Relaxed point defects in Cu10Hg3Zn2Sn5S20 (C2)

Each is one defect in a periodic cell, named by the atoms that it adds and removes. Nearby atoms may have rearranged, and its site needn't be the most stable one. Unless it was free, the lattice is the bulk crystal's, which may come from another functional.

Cu in place of one Sn atom (Cu31Hg9S60Sn14Zn6, charge -2, atomic moments summing to 0.9 μB), relaxed in r2SCAN:
120
Lattice="6.1092 -8.2626 -0.001 6.1092 8.2626 -0.001 -0.2057 0 24.6166" pbc="T T T"
S 4.104 -4.056 0.567
S 10.182 -1.324 0.591
S 4.064 1.465 0.603
Cu 8.498 -2.745 1.215
Cu 2.377 0.013 1.176
Cu 8.511 2.809 1.211
S 6.793 -6.902 1.994
S 6.794 -1.4 2.002
S 6.79 4.136 1.97
Sn 4.823 -2.747 2.47
Sn 10.946 0.012 2.462
Sn 4.848 2.786 2.475
S 8.953 -4.162 2.983
S 2.849 -1.394 2.966
S 8.955 1.355 2.961
Cu 7.225 -5.475 3.72
Cu 7.231 0.046 3.725
Cu 7.235 5.549 3.713
S 5.573 -4.034 4.429
S 5.578 1.48 4.436
S 5.575 6.983 4.428
Hg 9.654 -2.741 4.965
Hg 3.545 0.004 4.959
Hg 9.646 2.763 4.961
S 7.625 -1.26 5.599
S 1.518 1.492 5.601
S 7.625 4.253 5.595
Cu 5.999 -2.728 6.278
Cu 12.111 0.025 6.279
Cu 6.002 2.786 6.284
S 4.255 -1.417 7.01
S 10.362 1.336 7.001
S 4.252 4.091 7.009
Sn 2.285 -2.749 7.527
Sn 8.391 0.005 7.527
Sn 2.282 2.756 7.529
S 6.481 -4.078 8.096
S 6.481 1.432 8.098
S 6.48 6.937 8.097
Cu 4.751 -5.482 8.726
Cu 4.751 0.031 8.729
Cu 4.751 5.535 8.731
S 9.062 -1.44 9.395
S 2.953 1.314 9.4
S 9.063 4.068 9.396
Zn 7.181 -2.768 9.92
Zn 1.071 -0.014 9.92
Zn 7.182 2.742 9.921
S 5.314 -6.929 10.443
S 5.316 -1.419 10.446
S 5.316 4.088 10.448
Cu 3.555 -2.761 11.118
Cu 9.663 -0.007 11.118
Cu 3.556 2.747 11.122
S 7.916 -4.111 11.709
S 1.807 -1.357 11.71
S 7.916 1.398 11.709
Sn 6.008 -5.523 12.32
Sn 6.009 -0.012 12.323
Sn 6.008 5.495 12.326
S 4.098 -4.114 12.904
S 10.207 -1.357 12.904
S 4.1 1.397 12.912
Cu 8.473 -2.76 13.518
Cu 2.362 -0.007 13.521
Cu 8.468 2.75 13.518
S 6.703 -6.934 14.176
S 6.704 -1.426 14.179
S 6.704 4.085 14.185
Zn 4.826 -2.767 14.717
Zn 10.933 -0.01 14.72
Zn 4.831 2.737 14.731
S 2.953 -1.446 15.229
S 9.056 1.315 15.227
S 2.954 4.065 15.228
Cu 7.282 -5.501 15.915
Cu 7.276 0.01 15.914
Cu 7.277 5.511 15.927
S 5.538 -4.089 16.506
S 5.541 1.423 16.529
S 5.535 6.934 16.509
Sn 9.741 -2.754 17.112
Sn 3.616 0.003 17.117
Sn 9.714 2.779 17.108
S 7.763 -1.434 17.621
S 1.651 1.326 17.619
S 7.771 4.107 17.662
Cu 6.035 -2.764 18.351
Cu -0.064 -0.014 18.381
Cu 6.023 2.792 18.352
S 4.404 -1.294 19.008
S 10.516 1.484 18.989
S 4.366 4.232 19.025
Hg 8.495 0.041 19.65
Hg 2.223 -2.547 19.749
Hg 2.436 2.621 19.799
S 6.444 -4.1 20.168
S 6.423 1.443 20.185
S 6.395 7.094 20.283
Cu 4.797 -5.538 20.928
Cu 4.72 0.031 20.88
Cu 4.816 5.572 20.871
S 3.073 -4.168 21.613
S 9.154 -1.426 21.63
S 2.975 1.2 21.696
Sn 7.175 -2.775 22.081
Cu 1.06 0.008 22.09
Sn 7.178 2.79 22.083
S 5.261 -7.083 22.515
S 5.2 -1.441 22.581
S 5.185 4.078 22.6
Cu 3.45 2.723 23.307
Cu 3.422 -2.701 23.364
Cu 9.631 0.025 23.358
S 1.839 -1.159 23.902
S 7.908 -4.08 24.012
S 7.925 1.456 23.999
Hg 5.856 -5.65 24.394
Hg 5.882 0.028 24.55
Hg 6.053 5.676 24.458

Hg in place of one S atom (Cu30Hg10S59Sn15Zn6, charge +2), loosely relaxed in r2SCAN:
120
Lattice="6.1092 -8.2626 -0.001 6.1092 8.2626 -0.001 -0.2057 0 24.6166" pbc="T T T"
Hg 6.116 -0.006 0.043
Hg 6.126 5.526 0.049
Hg 6.166 -5.411 0.113
S 4.091 -4.021 0.613
S 10.212 -1.269 0.63
S 4.098 1.454 0.623
Cu 2.429 0.011 1.262
Cu 8.541 2.803 1.278
Cu 8.569 -2.69 1.355
S 6.832 -6.922 2.041
S 6.817 4.117 2.043
S 6.815 -1.391 2.055
Sn 4.846 2.772 2.545
Sn 4.833 -2.731 2.561
Sn 10.948 0.042 2.566
S 8.974 -4.16 3.034
S 2.86 -1.391 3.012
S 8.97 1.377 3.013
Cu 7.261 -5.473 3.777
Cu 7.262 0.058 3.78
Cu 7.26 5.557 3.78
S 5.591 -4.057 4.455
S 5.587 1.462 4.457
S 5.589 6.968 4.456
Hg 9.651 -2.717 5.071
Hg 3.538 0.023 5.056
Hg 9.645 2.787 5.068
S 7.621 -1.268 5.62
S 1.513 1.48 5.625
S 7.619 4.238 5.622
Cu 6.009 -2.75 6.306
Cu 12.118 0.004 6.309
Cu 6.007 2.758 6.312
S 4.268 -1.439 7.013
S 10.377 1.313 7.014
S 4.268 4.07 7.014
Sn 2.286 -2.747 7.549
Sn 8.393 0.006 7.552
Sn 2.284 2.759 7.553
S 6.479 -4.091 8.109
S 6.477 1.417 8.11
S 6.476 6.922 8.108
Cu 4.757 -5.502 8.727
Cu 4.754 0.007 8.73
Cu 4.755 5.513 8.73
S 9.073 -1.457 9.39
S 2.964 1.298 9.393
S 9.074 4.05 9.385
Zn 7.188 -2.766 9.916
Zn 1.079 -0.013 9.912
Zn 7.188 2.744 9.914
S 5.309 -6.953 10.435
S 5.309 -1.44 10.438
S 5.306 4.066 10.435
Cu 3.551 -2.777 11.092
Cu 9.663 -0.025 11.101
Cu 3.55 2.735 11.104
S 7.924 -4.121 11.702
S 1.813 -1.375 11.689
S 7.926 1.384 11.692
Sn 6.009 -5.524 12.271
Sn 6.005 -0.004 12.273
Sn 6.002 5.498 12.274
S 4.081 -4.136 12.873
S 10.193 -1.375 12.892
S 4.084 1.381 12.892
Cu 8.453 -2.77 13.484
Cu 2.345 -0.02 13.462
Cu 8.457 2.73 13.474
S 6.694 -6.951 14.141
S 6.691 4.07 14.139
S 6.692 -1.421 14.152
Zn 4.803 -2.737 14.592
Zn 10.933 -0.015 14.649
Zn 4.819 2.748 14.645
S 2.906 -1.47 15.175
S 9.039 1.297 15.192
S 2.927 4.058 15.205
Cu 7.265 -5.522 15.835
Cu 7.23 5.509 15.844
Cu 7.229 0.04 15.853
S 5.512 -4.117 16.404
S 5.514 1.45 16.503
S 5.524 6.933 16.486
Sn 9.725 -2.754 17.032
Sn 3.628 -0.024 16.985
Sn 9.679 2.754 17.026
S 7.781 -1.37 17.592
S 1.642 1.305 17.559
S 7.727 4.092 17.582
Cu 5.857 -2.481 17.867
Cu -0.069 -0.022 18.293
Cu 5.985 2.79 18.323
S 10.492 1.443 18.947
S 4.367 -1.243 19
S 4.394 4.311 19.034
Hg 2.691 2.522 19.495
Hg 2.351 -2.76 19.581
Hg 8.446 -0.056 19.706
Hg 6.263 -4.259 19.799
S 6.439 1.484 20.167
S 6.441 6.982 20.17
Cu 4.361 -5.805 20.929
Cu 4.806 0.045 20.907
Cu 4.761 5.601 20.908
S 3.04 -4.133 21.637
S 9.197 -1.345 21.731
S 3.072 1.385 21.68
Sn 7.241 -2.806 22.123
Sn 1.081 0.001 22.105
Sn 7.151 2.777 22.124
S 5.26 -1.401 22.598
S 5.202 4.13 22.611
S 5.256 -6.882 22.67
Cu 3.557 -2.687 23.388
Cu 3.499 2.82 23.443
Cu 9.627 0.111 23.459
S 1.837 -1.29 24.016
S 7.992 -3.998 24.136
S 7.917 1.496 24.05

Hg in place of one S atom (Cu30Hg10S59Sn15Zn6, charge -2), relaxed in r2SCAN:
120
Lattice="6.1092 -8.2626 -0.001 6.1092 8.2626 -0.001 -0.2057 0 24.6166" pbc="T T T"
S 4.09 -4.076 0.628
S 4.124 1.413 0.648
S 10.204 -1.3 0.664
Cu 2.417 0.015 1.247
Cu 8.535 -2.679 1.343
Cu 8.506 2.781 1.264
S 6.797 4.114 2.027
S 6.829 -6.915 2.052
S 6.804 -1.387 2.075
Sn 4.847 -2.749 2.519
Sn 10.97 0.028 2.537
Sn 4.837 2.76 2.518
S 2.859 -1.411 3.005
S 8.972 1.356 3.01
S 8.989 -4.151 3.065
Cu 7.239 5.555 3.749
Cu 7.26 -5.461 3.765
Cu 7.254 0.06 3.78
S 5.59 -4.046 4.467
S 5.594 1.476 4.475
S 5.593 6.978 4.475
Hg 3.552 0.022 4.992
Hg 9.655 2.773 5.014
Hg 9.668 -2.736 5.051
S 7.639 -1.258 5.634
S 1.531 1.492 5.633
S 7.628 4.248 5.607
Cu 6.014 -2.727 6.306
Cu 12.125 0.029 6.309
Cu 6.012 2.788 6.312
S 4.269 -1.412 7.012
S 10.378 1.334 7.018
S 4.279 4.088 7.057
Sn 2.292 -2.734 7.525
Sn 8.403 0.013 7.56
Sn 2.299 2.765 7.555
S 6.504 -4.066 8.115
S 6.502 1.451 8.121
S 6.497 6.946 8.11
Cu 4.781 -5.478 8.729
Cu 4.77 0.047 8.723
Cu 4.775 5.555 8.76
S 9.093 -1.427 9.417
S 2.978 1.321 9.405
S 9.095 4.08 9.362
Zn 7.21 -2.742 9.931
Zn 1.093 0.006 9.922
Zn 7.212 2.787 9.927
S 5.338 -6.929 10.428
S 5.34 -1.401 10.427
S 5.335 4.1 10.459
Cu 3.568 -2.736 11.059
Cu 9.695 0.008 11.132
Cu 3.572 2.76 11.122
S 7.94 -4.095 11.703
S 1.83 -1.351 11.679
S 7.954 1.431 11.694
Sn 6.029 -5.517 12.31
Sn 6.04 0.03 12.284
Sn 6.025 5.526 12.326
S 4.096 -4.108 12.805
S 10.234 -1.322 12.927
S 4.124 1.411 12.899
Cu 8.492 -2.736 13.5
Cu 2.381 0.001 13.475
Cu 8.514 2.76 13.522
S 6.738 -6.947 14.147
S 6.727 -1.383 14.127
S 6.742 4.096 14.155
Zn 4.811 -2.711 14.552
Zn 10.931 0.059 14.745
Zn 4.869 2.785 14.689
S 2.935 -1.469 15.156
S 2.99 4.083 15.2
S 9.101 1.399 15.27
Cu 7.297 0.095 15.839
Cu 7.363 -5.557 15.873
Cu 7.291 5.509 15.914
S 5.616 -4.085 16.209
S 5.534 1.44 16.471
S 5.572 6.953 16.489
Sn 3.551 0.073 16.996
Sn 9.789 -2.75 17.088
Sn 9.802 2.849 17.221
S 7.814 -1.369 17.526
S 7.682 4.072 17.634
Cu 5.852 -2.407 17.671
S 1.672 1.382 17.665
Cu 0.007 -0.018 18.339
Cu 5.98 2.729 18.328
S 4.4 -1.193 18.902
S 10.381 1.171 19.003
S 4.474 4.277 19.001
Hg 5.585 -4.245 19.506
Hg 2.44 -2.76 19.586
Hg 8.227 -5.056 19.744
Hg 8.347 -0.245 19.787
S 6.407 1.425 20.181
S 6.494 6.937 20.221
Cu 4.758 -0.003 20.888
Cu 4.78 5.561 20.888
Cu 10.354 2.26 20.976
S 3.069 1.371 21.626
S 3 -4.239 21.681
S 9.135 -1.505 21.764
Sn 7.148 -3.125 21.984
Sn 1.141 0.028 22.1
Sn 7.113 2.712 22.132
S 5.226 -1.463 22.571
S 5.163 4.073 22.612
S 5.222 -7.002 22.724
Cu 3.544 -2.765 23.377
Cu 9.533 -0.012 23.432
Cu 3.474 2.728 23.426
S 1.845 -1.322 24.028
S 7.892 1.439 24.074
S 8.02 -4.051 24.198
Hg 5.884 -0.134 24.516
Hg 6.003 -5.431 24.598
Hg 5.912 5.526 24.563

Hg in place of one S atom (Cu30Hg10S59Sn15Zn6, charge +1, atomic moments summing to 0.8 μB), loosely relaxed in r2SCAN:
120
Lattice="6.1092 -8.2626 -0.001 6.1092 8.2626 -0.001 -0.2057 0 24.6166" pbc="T T T"
Hg 6.122 -0.034 0.015
Hg 6.124 5.535 0.041
Hg 6.198 -5.386 0.093
S 4.094 -4.027 0.616
S 10.216 -1.26 0.64
S 4.111 1.452 0.628
Cu 2.431 0.021 1.261
Cu 8.537 2.806 1.278
Cu 8.57 -2.67 1.368
S 6.833 -6.909 2.041
S 6.816 4.121 2.042
S 6.813 -1.379 2.065
Sn 4.844 2.775 2.542
Sn 4.839 -2.727 2.55
Sn 10.958 0.05 2.56
S 8.984 -4.151 3.05
S 2.86 -1.391 3.007
S 8.972 1.378 3.013
Cu 7.265 -5.466 3.779
Cu 7.266 0.064 3.789
Cu 7.259 5.562 3.776
S 5.593 -4.049 4.454
S 5.589 1.467 4.458
S 5.593 6.976 4.457
Hg 3.541 0.025 5.041
Hg 9.662 -2.716 5.074
Hg 9.651 2.789 5.056
S 7.625 -1.267 5.626
S 1.515 1.482 5.628
S 7.62 4.241 5.618
Cu 6.011 -2.747 6.307
Cu 12.121 0.009 6.312
Cu 6.01 2.763 6.311
S 4.267 -1.434 7.011
S 10.375 1.317 7.013
S 4.27 4.07 7.026
Sn 2.286 -2.747 7.542
Sn 8.396 0.007 7.553
Sn 2.287 2.757 7.553
S 6.481 -4.091 8.109
S 6.478 1.418 8.11
S 6.478 6.922 8.109
Cu 4.758 -5.498 8.728
Cu 4.753 0.012 8.729
Cu 4.756 5.52 8.738
S 9.07 -1.456 9.396
S 2.96 1.298 9.399
S 9.07 4.051 9.38
Zn 7.186 -2.767 9.917
Zn 1.076 -0.015 9.914
Zn 7.188 2.744 9.914
S 5.309 -6.952 10.433
S 5.309 -1.437 10.437
S 5.309 4.067 10.442
Cu 3.548 -2.77 11.084
Cu 9.664 -0.021 11.106
Cu 3.55 2.738 11.109
S 7.92 -4.122 11.703
S 1.809 -1.375 11.691
S 7.922 1.383 11.691
Sn 6.008 -5.529 12.273
Sn 6.003 -0.004 12.274
Sn 6 5.497 12.283
S 4.076 -4.143 12.852
S 10.193 -1.373 12.898
S 4.086 1.383 12.897
Cu 8.452 -2.768 13.489
Cu 2.343 -0.016 13.465
Cu 8.452 2.734 13.474
S 6.69 -6.951 14.142
S 6.689 -1.42 14.149
S 6.688 4.069 14.145
Zn 4.8 -2.745 14.568
Zn 10.931 -0.015 14.662
Zn 4.817 2.748 14.659
S 2.911 -1.478 15.167
S 9.036 1.299 15.189
S 2.926 4.057 15.208
Cu 7.267 -5.523 15.848
Cu 7.231 5.513 15.85
Cu 7.23 0.042 15.854
S 5.494 -4.122 16.367
S 5.514 1.447 16.506
S 5.522 6.931 16.49
Sn 9.719 -2.751 17.039
Sn 3.633 -0.039 16.987
Sn 9.68 2.744 17.035
S 7.767 -1.38 17.585
S 1.654 1.285 17.551
S 7.732 4.091 17.584
Cu 5.839 -2.49 17.843
Cu -0.066 -0.016 18.304
Cu 5.985 2.795 18.324
S 10.45 1.405 18.942
S 4.372 -1.249 19.003
S 4.396 4.316 19.035
Hg 2.681 2.532 19.496
Hg 2.353 -2.761 19.594
Hg 6.266 -4.322 19.719
Hg 8.423 -0.094 19.729
S 6.434 1.484 20.166
S 6.444 6.985 20.177
Cu 4.358 -5.815 20.918
Cu 4.797 0.051 20.906
Cu 4.763 5.604 20.92
S 3.049 -4.138 21.64
S 9.197 -1.345 21.741
S 3.068 1.395 21.686
Sn 7.231 -2.85 22.098
Sn 1.077 0.015 22.11
Sn 7.157 2.77 22.124
S 5.249 -1.395 22.598
S 5.208 4.126 22.611
S 5.255 -6.873 22.672
Cu 3.558 -2.69 23.396
Cu 9.625 0.111 23.463
Cu 3.506 2.824 23.452
S 1.838 -1.284 24.017
S 7.916 1.499 24.053
S 8.011 -3.984 24.16

Hg in place of one S atom (Cu30Hg10S59Sn15Zn6, charge -1, atomic moments summing to 0.7 μB), relaxed in r2SCAN:
120
Lattice="6.1092 -8.2626 -0.001 6.1092 8.2626 -0.001 -0.2057 0 24.6166" pbc="T T T"
Hg 6.201 -5.411 0.013
S 4.086 -4.07 0.621
S 4.152 1.386 0.635
S 10.214 -1.291 0.657
Cu 2.432 0.005 1.243
Cu 8.509 2.772 1.258
Cu 8.556 -2.68 1.363
S 6.839 -6.921 2.038
S 6.804 4.105 2.033
S 6.809 -1.393 2.064
Sn 4.848 -2.753 2.526
Sn 10.973 0.032 2.543
Sn 4.85 2.738 2.518
S 2.862 -1.416 3.002
S 8.977 1.355 3.008
S 9.003 -4.171 3.06
Cu 7.265 -5.473 3.765
Cu 7.26 0.055 3.777
Cu 7.245 5.55 3.755
S 5.597 -4.056 4.46
S 5.598 1.466 4.473
S 5.598 6.977 4.47
Hg 9.676 -2.739 5.047
Hg 3.552 0.017 4.999
Hg 9.657 2.771 5.022
S 7.644 -1.267 5.628
S 1.532 1.486 5.631
S 7.632 4.244 5.612
Cu 6.017 -2.735 6.302
Cu 12.129 0.023 6.312
Cu 6.015 2.781 6.31
S 4.275 -1.418 7.01
S 10.383 1.332 7.02
S 4.283 4.087 7.049
Sn 2.297 -2.736 7.529
Sn 2.303 2.767 7.549
Sn 8.407 0.011 7.55
S 6.504 -4.069 8.113
S 6.505 1.443 8.116
S 6.502 6.946 8.115
Cu 4.781 -5.478 8.731
Cu 4.771 0.043 8.72
Cu 4.777 5.553 8.752
S 9.094 -1.428 9.407
S 2.985 1.325 9.401
S 9.094 4.078 9.371
Zn 7.21 -2.74 9.923
Zn 1.1 0.018 9.92
Zn 7.212 2.781 9.919
S 5.335 -6.924 10.441
S 5.335 -1.406 10.428
S 5.334 4.097 10.454
Cu 3.565 -2.732 11.068
Cu 9.693 0.008 11.124
Cu 3.572 2.765 11.118
S 7.935 -4.097 11.702
S 1.827 -1.343 11.689
S 7.945 1.417 11.691
Sn 6.025 -5.506 12.306
Sn 6.025 0.024 12.281
Sn 6.027 5.521 12.31
S 4.088 -4.108 12.822
S 10.228 -1.339 12.912
S 4.113 1.414 12.901
Cu 8.481 -2.74 13.495
Cu 2.371 0.012 13.483
Cu 8.488 2.765 13.491
S 6.701 -1.406 14.13
S 6.726 -6.926 14.158
S 6.725 4.098 14.158
Zn 4.786 -2.716 14.575
Zn 10.956 0.022 14.706
Zn 4.839 2.791 14.684
S 2.927 -1.432 15.187
S 9.062 1.331 15.201
S 2.952 4.087 15.209
Cu 7.248 0.067 15.835
Cu 7.324 -5.53 15.901
Cu 7.283 5.526 15.9
S 5.515 -4.118 16.288
S 5.523 1.457 16.478
S 5.563 6.956 16.498
Sn 3.529 0.118 17.017
Sn 9.767 -2.744 17.078
Sn 9.724 2.759 17.091
S 7.781 -1.379 17.538
S 7.746 4.077 17.611
Cu 5.823 -2.419 17.71
S 1.652 1.443 17.717
Cu -0.016 0.015 18.329
Cu 6.002 2.765 18.32
S 4.356 -1.188 18.902
S 10.369 1.271 18.944
S 4.437 4.277 18.998
Hg 5.638 -4.161 19.623
Hg 2.41 -2.747 19.614
Hg 8.332 -0.201 19.762
Hg 2.198 3.109 19.904
S 6.398 1.447 20.166
S 6.47 6.965 20.195
Cu 4.786 -0.028 20.883
Cu 4.78 5.562 20.879
Cu 4.251 -5.964 20.953
S 2.98 -4.226 21.669
S 9.2 -1.415 21.743
S 3.104 1.306 21.675
Sn 7.333 -3.117 21.975
Sn 1.118 0.009 22.111
Sn 7.099 2.711 22.136
S 5.3 -1.546 22.502
S 5.161 4.086 22.605
S 5.236 -6.953 22.695
Cu 3.571 -2.749 23.371
Cu 3.488 2.728 23.434
Cu 9.567 0.04 23.458
S 1.851 -1.338 24.022
S 7.875 1.436 24.067
S 8.039 -4.05 24.206
Hg 5.889 -0.199 24.492
Hg 5.913 5.51 24.595

Hg in place of one Sn atom (Cu30Hg10S60Sn14Zn6, charge -2), loosely relaxed in r2SCAN:
120
Lattice="6.1092 -8.2626 -0.001 6.1092 8.2626 -0.001 -0.2057 0 24.6166" pbc="T T T"
S 4.121 -4.094 0.632
S 10.179 -1.313 0.597
S 4.058 1.48 0.628
Cu 8.5 -2.729 1.24
Cu 8.498 2.802 1.24
Cu 2.404 0.045 1.287
S 6.796 -6.894 2.026
S 6.784 -1.397 2.01
S 6.789 4.129 2.02
Sn 4.821 -2.747 2.504
Sn 10.943 0.015 2.476
Sn 4.844 2.787 2.507
S 8.949 -4.155 2.998
S 2.858 -1.396 3.039
S 8.946 1.345 2.98
Cu 7.226 -5.464 3.746
Cu 7.223 0.039 3.736
Cu 7.233 5.552 3.747
S 5.571 6.986 4.443
S 5.575 -4.037 4.461
S 5.579 1.475 4.459
Hg 9.652 -2.733 4.978
Hg 3.555 0.013 5.016
Hg 9.646 2.765 4.964
S 7.617 -1.264 5.607
S 1.516 1.491 5.616
S 7.623 4.245 5.615
Cu 6.001 -2.729 6.299
Cu 12.109 0.026 6.29
Cu 6.002 2.782 6.301
S 4.259 -1.429 7.041
S 10.358 1.334 7.005
S 4.249 4.087 7.011
Sn 2.282 -2.756 7.542
Sn 8.388 0.005 7.529
Sn 2.28 2.757 7.541
S 6.476 -4.085 8.108
S 6.476 1.424 8.106
S 6.477 6.933 8.101
Cu 4.745 -5.485 8.728
Cu 4.751 0.03 8.748
Cu 4.748 5.533 8.728
S 9.06 -1.444 9.39
S 2.951 1.309 9.406
S 9.061 4.06 9.405
Zn 7.18 -2.768 9.919
Zn 1.068 -0.015 9.919
Zn 7.178 2.739 9.919
S 5.311 -6.934 10.439
S 5.312 4.081 10.438
S 5.316 -1.426 10.453
Cu 3.553 -2.763 11.119
Cu 9.66 -0.007 11.105
Cu 3.556 2.745 11.12
S 7.917 -4.114 11.701
S 1.805 -1.36 11.704
S 7.916 1.393 11.7
Sn 6.007 -5.522 12.31
Sn 6.011 -0.014 12.321
Sn 6.005 5.491 12.311
S 4.098 -4.118 12.899
S 10.204 -1.36 12.883
S 4.099 1.389 12.901
Cu 8.473 -2.759 13.502
Cu 2.36 -0.009 13.51
Cu 8.468 2.748 13.502
S 6.7 -6.937 14.16
S 6.706 -1.432 14.17
S 6.703 4.076 14.162
Zn 4.827 -2.767 14.706
Zn 10.925 -0.007 14.693
Zn 4.831 2.733 14.712
S 2.956 -1.446 15.216
S 9.053 1.308 15.204
S 2.953 4.056 15.198
Cu 7.281 -5.499 15.89
Cu 7.279 0.004 15.901
Cu 7.282 5.509 15.891
S 5.531 6.918 16.45
S 5.545 -4.087 16.49
S 5.545 1.416 16.505
Sn 9.738 -2.76 17.079
Sn 3.62 0.005 17.103
Sn 9.717 2.777 17.072
S 7.773 -1.43 17.612
S 1.648 1.329 17.594
S 7.768 4.09 17.608
Cu 6.037 -2.752 18.325
Cu -0.098 0.015 18.262
Cu 6.034 2.777 18.328
S 4.406 -1.29 18.997
S 10.523 1.502 18.963
S 4.347 4.19 18.967
Hg 8.528 0.033 19.641
Hg 2.252 -2.597 19.695
Hg 2.381 2.648 19.748
S 6.308 6.939 20.051
S 6.437 -4.076 20.153
S 6.471 1.459 20.169
Cu 4.748 -5.463 20.846
Cu 4.753 5.496 20.838
Cu 4.809 0.012 20.853
S 3.049 -4.114 21.608
S 9.161 -1.429 21.63
S 3.183 1.361 21.656
Sn 7.183 -2.775 22.082
Hg 1.071 -0.024 22.071
Sn 7.179 2.813 22.086
S 5.069 -6.91 22.551
S 5.206 -1.444 22.583
S 5.206 4.133 22.614
Cu 3.502 -2.762 23.401
Cu 9.554 0.016 23.379
Cu 3.5 2.792 23.379
S 7.921 -4.059 24.031
S 7.882 1.478 24.02
S 1.933 -1.299 24.12
Hg 5.899 -5.624 24.446
Hg 6.028 5.647 24.515
Hg 5.858 0.024 24.559

Hg in place of one Sn atom (Cu30Hg10S60Sn14Zn6, charge -1, atomic moments summing to 0.9 μB), loosely relaxed in r2SCAN:
120
Lattice="6.1092 -8.2626 -0.001 6.1092 8.2626 -0.001 -0.2057 0 24.6166" pbc="T T T"
S 4.111 -4.079 0.63
S 10.178 -1.305 0.59
S 4.059 1.48 0.622
Cu 8.506 -2.733 1.237
Cu 8.503 2.802 1.247
Cu 2.41 0.022 1.29
S 6.8 -6.898 2.016
S 6.793 -1.395 2.009
S 6.788 4.123 2.017
Sn 4.827 -2.733 2.518
Sn 10.939 0.015 2.488
Sn 4.836 2.783 2.516
S 8.953 -4.151 2.995
S 2.859 -1.395 3.046
S 8.953 1.352 2.981
Cu 7.232 -5.467 3.745
Cu 7.231 0.043 3.738
Cu 7.234 5.548 3.749
S 5.575 -4.04 4.448
S 5.572 6.982 4.436
S 5.581 1.473 4.45
Hg 9.645 -2.734 4.999
Hg 3.553 0.024 5.038
Hg 9.643 2.765 4.991
S 7.618 -1.262 5.606
S 1.513 1.493 5.614
S 7.624 4.245 5.615
Cu 6.002 -2.735 6.296
Cu 12.111 0.02 6.29
Cu 6.004 2.778 6.3
S 4.262 -1.43 7.034
S 10.363 1.33 7.006
S 4.253 4.084 7.01
Sn 2.283 -2.752 7.545
Sn 8.388 0.007 7.534
Sn 2.28 2.76 7.543
S 6.476 -4.084 8.105
S 6.476 1.424 8.105
S 6.478 6.933 8.101
Cu 4.748 -5.487 8.73
Cu 4.751 0.027 8.746
Cu 4.75 5.531 8.729
S 9.062 -1.444 9.389
S 2.953 1.311 9.4
S 9.064 4.062 9.402
Zn 7.183 -2.766 9.92
Zn 1.071 -0.014 9.92
Zn 7.181 2.74 9.92
S 5.312 -6.935 10.441
S 5.314 4.081 10.44
S 5.316 -1.427 10.452
Cu 3.555 -2.764 11.119
Cu 9.66 -0.009 11.106
Cu 3.556 2.744 11.118
S 7.919 -4.116 11.703
S 1.807 -1.362 11.705
S 7.917 1.392 11.703
Sn 6.009 -5.52 12.305
Sn 6.009 -0.013 12.315
Sn 6.006 5.493 12.307
S 4.097 -4.12 12.902
S 10.202 -1.363 12.887
S 4.096 1.388 12.903
Cu 8.469 -2.762 13.501
Cu 2.359 -0.011 13.509
Cu 8.467 2.746 13.503
S 6.7 -6.936 14.161
S 6.704 -1.431 14.17
S 6.701 4.077 14.162
Zn 4.831 -2.769 14.698
Zn 10.93 -0.009 14.682
Zn 4.831 2.735 14.702
S 2.953 -1.452 15.216
S 9.054 1.303 15.209
S 2.949 4.055 15.204
Cu 7.279 -5.501 15.89
Cu 7.273 0.006 15.896
Cu 7.28 5.507 15.892
S 5.545 -4.089 16.497
S 5.541 1.418 16.506
S 5.528 6.918 16.455
Sn 9.735 -2.759 17.066
Sn 3.625 0 17.083
Sn 9.724 2.77 17.059
S 7.769 -1.431 17.609
S 1.65 1.318 17.595
S 7.77 4.079 17.608
Cu 6.036 -2.756 18.328
Cu -0.103 0.009 18.272
Cu 6.026 2.777 18.322
S 4.407 -1.285 18.998
S 10.517 1.501 18.976
S 4.35 4.201 18.967
Hg 2.271 -2.6 19.64
Hg 8.522 0.015 19.624
Hg 2.397 2.643 19.712
S 6.322 6.932 20.061
S 6.444 -4.079 20.156
S 6.477 1.459 20.162
Cu 4.745 5.512 20.828
Cu 4.733 -5.445 20.863
Cu 4.803 0.022 20.854
S 3.036 -4.106 21.613
S 9.152 -1.422 21.637
S 3.18 1.374 21.654
Sn 7.18 -2.778 22.086
Hg 1.078 -0.01 22.054
Sn 7.17 2.789 22.087
S 5.071 -6.899 22.551
S 5.205 -1.439 22.58
S 5.222 4.142 22.604
Cu 3.489 -2.759 23.415
Cu 9.556 0.04 23.381
Cu 3.513 2.801 23.375
S 7.917 -4.062 24.027
S 7.872 1.477 24.028
S 1.916 -1.296 24.104
Hg 5.896 -5.624 24.478
Hg 5.853 0.011 24.578
Hg 6.009 5.636 24.555
